Relaxed structures: BaCaPI

In BaCaPI, every P atom was replaced by N, As or Sb. Each began in the structure of BaCaPI, and the atoms and the lattice relaxed within its symmetry.

BaCaPI (Pmm2), unstable to distortion according to a learned potential, relaxed in r2SCAN (VASP):
{"group": "Pmm2", "cell": {"a": 4.774, "b": 4.971, "c": 7.761}, "sites": [["Ba", "1d", 0.5, 0.5, 0.1221], ["Ca", "1a", 0, 0, 0.5149], ["I", "1b", 0, 0.5, 0.7849], ["P", "1c", 0.5, 0, 0.3419]]}

BaCaPI (Pmm2), unstable to distortion according to a learned potential, relaxed in PBE (SIESTA):
{"group": "Pmm2", "cell": {"a": 4.69, "b": 4.836, "c": 7.924}, "sites": [["Ba", "1d", 0.5, 0.5, 0.1201], ["Ca", "1a", 0, 0, 0.5149], ["I", "1b", 0, 0.5, 0.7879], ["P", "1c", 0.5, 0, 0.3409]]}

BaCaNI (Pmm2), unstable to distortion according to a learned potential, relaxed in PBE (SIESTA):
{"group": "Pmm2", "cell": {"a": 3.999, "b": 4.255, "c": 7.906}, "sites": [["Ba", "1d", 0.5, 0.5, 0.1535], ["Ca", "1a", 0, 0, 0.4868], ["I", "1b", 0, 0.5, 0.7877], ["N", "1c", 0.5, 0, 0.3359]]}

BaCaAsI (Pmm2), unstable to distortion according to a learned potential, relaxed in r2SCAN (VASP):
{"group": "Pmm2", "cell": {"a": 4.923, "b": 5.09, "c": 7.665}, "sites": [["As", "1c", 0.5, 0, 0.3441], ["Ba", "1d", 0.5, 0.5, 0.1158], ["Ca", "1a", 0, 0, 0.5197], ["I", "1b", 0, 0.5, 0.7843]]}

BaCaAsI (Pmm2), unstable to distortion according to a learned potential, relaxed in PBE (SIESTA):
{"group": "Pmm2", "cell": {"a": 4.833, "b": 4.951, "c": 7.865}, "sites": [["As", "1c", 0.5, 0, 0.3424], ["Ba", "1d", 0.5, 0.5, 0.1134], ["Ca", "1a", 0, 0, 0.5201], ["I", "1b", 0, 0.5, 0.788]]}

BaCaAsI (Pmm2), held on the lattice of BaCaPI, relaxed in PBEsol (VASP):
{"group": "Pmm2", "cell": {"a": 4.71, "b": 4.88, "c": 7.689}, "sites": [["As", "1c", 0.5, 0, 0.3418], ["Ba", "1d", 0.5, 0.5, 0.112], ["Ca", "1a", 0, 0, 0.5241], ["I", "1b", 0, 0.5, 0.786]]}

BaCaAsI (Pmm2), held on the lattice of BaCaPI, relaxed in PBE (SIESTA):
{"group": "Pmm2", "cell": {"a": 4.691, "b": 4.836, "c": 7.922}, "sites": [["As", "1c", 0.5, 0, 0.3407], ["Ba", "1d", 0.5, 0.5, 0.1117], ["Ca", "1a", 0, 0, 0.5235], ["I", "1b", 0, 0.5, 0.7879]]}
